Relaxed structures from a DFT study of the reaction Cl(g) + H* → HCl(g) (abstraction by a radical) at a surface Si atom at a step's edge on H-covered Si(001)-2×1 with unrebonded SB steps

They can include metastable forms and reference structures, such as a clean host or a free molecule. Learned potentials proposed many of the starting structures, and made any amorphous part.

A slab (H99Si204, net moment 1 μB), relaxed in r2SCAN+rVV10 with the first 128 atoms held:
303
Lattice="15.3748 0 0 0 30.7495 0 0 0 25" pbc="T T F"
H 1.922 0.789 6
H 5.766 0.789 6
H 9.609 0.789 6
H 13.453 0.789 6
H 1.922 3.055 6
H 5.766 3.055 6
H 9.609 3.055 6
H 13.453 3.055 6
H 1.922 4.633 6
H 5.766 4.633 6
H 9.609 4.633 6
H 13.453 4.633 6
H 1.922 6.899 6
H 5.766 6.899 6
H 9.609 6.899 6
H 13.453 6.899 6
H 1.922 8.476 6
H 5.766 8.476 6
H 9.609 8.476 6
H 13.453 8.476 6
H 1.922 10.742 6
H 5.766 10.742 6
H 9.609 10.742 6
H 13.453 10.742 6
H 1.922 12.32 6
H 5.766 12.32 6
H 9.609 12.32 6
H 13.453 12.32 6
H 1.922 14.586 6
H 5.766 14.586 6
H 9.609 14.586 6
H 13.453 14.586 6
H 1.922 16.164 6
H 5.766 16.164 6
H 9.609 16.164 6
H 13.453 16.164 6
H 1.922 18.43 6
H 5.766 18.43 6
H 9.609 18.43 6
H 13.453 18.43 6
H 1.922 20.007 6
H 5.766 20.007 6
H 9.609 20.007 6
H 13.453 20.007 6
H 1.922 22.273 6
H 5.766 22.273 6
H 9.609 22.273 6
H 13.453 22.273 6
H 1.922 23.851 6
H 5.766 23.851 6
H 9.609 23.851 6
H 13.453 23.851 6
H 1.922 26.117 6
H 5.766 26.117 6
H 9.609 26.117 6
H 13.453 26.117 6
H 1.922 27.695 6
H 5.766 27.695 6
H 9.609 27.695 6
H 13.453 27.695 6
H 1.922 29.961 6
H 5.766 29.961 6
H 9.609 29.961 6
H 13.453 29.961 6
Si 1.922 1.922 6.968
Si 5.766 1.922 6.968
Si 9.609 1.922 6.968
Si 13.453 1.922 6.968
Si 1.922 5.766 6.968
Si 5.766 5.766 6.968
Si 9.609 5.766 6.968
Si 13.453 5.766 6.968
Si 1.922 9.609 6.968
Si 5.766 9.609 6.968
Si 9.609 9.609 6.968
Si 13.453 9.609 6.968
Si 1.922 13.453 6.968
Si 5.766 13.453 6.968
Si 9.609 13.453 6.968
Si 13.453 13.453 6.968
Si 1.922 17.297 6.968
Si 5.766 17.297 6.968
Si 9.609 17.297 6.968
Si 13.453 17.297 6.968
Si 1.922 21.14 6.968
Si 5.766 21.14 6.968
Si 9.609 21.14 6.968
Si 13.453 21.14 6.968
Si 1.922 24.984 6.968
Si 5.766 24.984 6.968
Si 9.609 24.984 6.968
Si 13.453 24.984 6.968
Si 1.922 28.828 6.968
Si 5.766 28.828 6.968
Si 9.609 28.828 6.968
Si 13.453 28.828 6.968
Si 0 1.922 8.327
Si 3.844 1.922 8.327
Si 7.687 1.922 8.327
Si 11.531 1.922 8.327
Si 0 5.766 8.327
Si 3.844 5.766 8.327
Si 7.687 5.766 8.327
Si 11.531 5.766 8.327
Si 0 9.609 8.327
Si 3.844 9.609 8.327
Si 7.687 9.609 8.327
Si 11.531 9.609 8.327
Si 0 13.453 8.327
Si 3.844 13.453 8.327
Si 7.687 13.453 8.327
Si 11.531 13.453 8.327
Si 0 17.297 8.327
Si 3.844 17.297 8.327
Si 7.687 17.297 8.327
Si 11.531 17.297 8.327
Si 0 21.14 8.327
Si 3.844 21.14 8.327
Si 7.687 21.14 8.327
Si 11.531 21.14 8.327
Si 0 24.984 8.327
Si 3.844 24.984 8.327
Si 7.687 24.984 8.327
Si 11.531 24.984 8.327
Si 0 28.828 8.327
Si 3.844 28.828 8.327
Si 7.687 28.828 8.327
Si 11.531 28.828 8.327
Si 0 0.002 9.624
Si 3.844 0.002 9.624
Si 7.687 0.002 9.624
Si 11.531 0.002 9.624
Si 0 7.686 9.624
Si 3.844 7.686 9.624
Si 7.688 7.686 9.624
Si 11.531 7.686 9.624
Si 0.001 3.844 9.745
Si 3.843 3.844 9.746
Si 7.688 3.844 9.746
Si 11.53 3.844 9.746
Si 3.861 11.514 9.714
Si 7.671 11.514 9.714
Si 11.548 11.514 9.714
Si 15.358 11.514 9.714
Si 3.862 15.372 9.685
Si 7.667 15.369 9.689
Si 11.554 15.372 9.684
Si 15.355 15.372 9.686
Si 3.878 19.218 9.682
Si 7.653 19.218 9.683
Si 11.564 19.218 9.683
Si 15.34 19.218 9.682
Si 3.864 23.065 9.686
Si 7.667 23.065 9.686
Si 11.551 23.065 9.686
Si 15.355 23.065 9.686
Si 3.861 26.923 9.714
Si 7.67 26.923 9.714
Si 11.548 26.923 9.714
Si 15.358 26.923 9.714
Si 1.922 0.021 10.932
Si 5.766 0.006 10.932
Si 9.609 0.021 10.932
Si 13.453 0.006 10.932
Si 1.922 7.667 10.932
Si 5.766 7.68 10.932
Si 9.609 7.666 10.932
Si 13.453 7.681 10.932
Si 1.922 15.328 10.994
Si 9.613 15.326 10.992
Si 1.922 19.218 10.953
Si 9.609 19.216 10.955
Si 1.922 23.109 10.994
Si 9.609 23.109 10.994
Si 1.922 11.443 11.052
Si 9.609 11.442 11.052
Si 5.766 11.515 11.14
Si 13.453 11.518 11.14
Si 5.764 15.384 11.1
Si 13.453 15.386 11.099
Si 5.766 19.216 11.126
Si 13.452 19.218 11.125
Si 5.765 23.051 11.1
Si 13.453 23.051 11.1
Si 5.765 26.919 11.14
Si 13.453 26.919 11.14
Si 1.922 26.994 11.052
Si 9.609 26.994 11.052
Si 1.922 3.844 11.153
Si 5.766 3.844 11.152
Si 9.609 3.844 11.154
Si 13.453 3.844 11.151
Si 1.922 13.383 12.334
Si 9.609 13.377 12.338
Si 1.922 17.286 12.268
Si 9.608 17.281 12.27
Si 9.609 21.149 12.268
Si 1.922 21.15 12.268
Si 1.922 25.054 12.334
Si 9.61 25.054 12.334
Si 1.922 1.831 12.416
Si 5.766 1.825 12.411
Si 9.609 1.831 12.416
Si 13.453 1.825 12.411
Si 1.922 5.856 12.416
Si 5.766 5.863 12.413
Si 9.609 5.857 12.417
Si 13.453 5.862 12.411
Si 1.922 9.488 12.399
Si 5.765 9.501 12.406
Si 9.61 9.487 12.398
Si 13.453 9.502 12.407
Si 1.922 28.949 12.399
Si 5.766 28.935 12.407
Si 9.609 28.949 12.399
Si 13.453 28.935 12.407
Si 5.761 13.473 12.501
Si 13.452 13.482 12.495
Si 5.766 17.291 12.525
Si 13.452 17.294 12.522
Si 5.765 21.142 12.522
Si 13.452 21.142 12.522
Si 5.766 24.956 12.496
Si 13.453 24.956 12.496
Si -0.001 1.21 13.629
Si 3.845 1.21 13.628
Si 7.687 1.21 13.629
Si 11.532 1.21 13.628
Si -0.001 6.477 13.628
Si 3.844 6.477 13.629
Si 7.687 6.482 13.63
Si 11.532 6.478 13.629
Si 0 8.889 13.623
Si 3.843 8.889 13.624
Si 7.688 8.896 13.624
Si 11.53 8.889 13.623
Si 0 29.548 13.624
Si 3.843 29.548 13.624
Si 7.688 29.548 13.624
Si 11.531 29.548 13.624
Si 7.759 13.53 13.738
Si 0.07 13.48 13.767
Si 3.769 13.478 13.773
Si 11.461 13.475 13.771
Si 0.11 17.298 13.761
Si 3.732 17.297 13.762
Si 7.798 17.301 13.764
Si 11.419 17.295 13.763
Si 0.111 21.139 13.761
Si 3.733 21.139 13.761
Si 7.798 21.144 13.76
Si 11.42 21.138 13.761
Si 0.071 24.957 13.768
Si 3.773 24.957 13.768
Si 7.759 24.96 13.768
Si 11.46 24.956 13.768
H 0.087 12.263 14.638
H 3.748 12.261 14.644
H 11.453 12.258 14.641
H 0.088 26.174 14.64
H 3.756 26.173 14.64
H 7.775 26.178 14.637
H 11.443 26.173 14.64
H 3.847 1.738 15.025
H 7.684 1.738 15.025
H 11.534 1.738 15.025
H 15.371 1.738 15.025
H 3.846 5.949 15.025
H 11.535 5.949 15.025
H 15.371 5.949 15.025
H 7.684 5.953 15.027
H 0.008 9.419 15.019
H 3.836 9.419 15.019
H 7.696 9.431 15.017
H 11.523 9.419 15.018
Si 0.715 15.387 14.996
Si 3.126 15.387 14.998
Si 8.409 15.389 15.006
Si 10.818 15.383 14.999
Si 0.718 19.218 14.979
Si 3.125 19.218 14.979
Si 8.405 19.224 14.98
Si 10.812 19.217 14.98
Si 0.716 23.049 14.996
Si 3.127 23.049 14.996
Si 10.815 23.049 14.996
Si 8.404 23.053 14.996
H 0.008 29.018 15.019
H 3.836 29.018 15.019
H 7.695 29.018 15.019
H 11.523 29.018 15.019
H 0.177 15.406 16.388
H 3.661 15.406 16.391
H 7.867 15.415 16.396
H 11.357 15.403 16.39
H 0.181 19.218 16.372
H 3.661 19.219 16.373
H 7.868 19.224 16.373
H 11.349 19.218 16.373
H 0.18 23.031 16.389
H 3.663 23.031 16.389
H 7.867 23.033 16.389
H 11.351 23.031 16.389
